Relaxed crystal structures

CdSiAs2 (Pna21), relaxed in r2SCAN+rVV10:
{"group": "Pna2_1", "cell": {"a": 6.885, "b": 8.261, "c": 6.676}, "sites": [["Cd", "4a", 0.0919, 0.6218, 0.993], ["Si", "4a", 0.0692, 0.1264, -0.0103], ["As", "4a", 0.0554, 0.109, 0.3441], ["As", "4a", 0.1033, 0.6417, 0.3864]]}

LiTaAs2 (I-42d), relaxed in r2SCAN+rVV10:
{"group": "I-42d", "cell": {"a": 6.034, "c": 10.951}, "sites": [["Li", "4a", 0, 0, 0], ["Ta", "4b", 0, 0, 0.5], ["As", "8d", 0.2729, 0.25, 0.125]]}

GaBAs2 (I-42d), relaxed in r2SCAN+rVV10:
{"group": "I-42d", "cell": {"a": 5.256, "c": 10.179}, "sites": [["Ga", "4a", 0, 0, 0], ["B", "4b", 0, 0, 0.5], ["As", "8d", 0.3017, 0.25, 0.125]]}
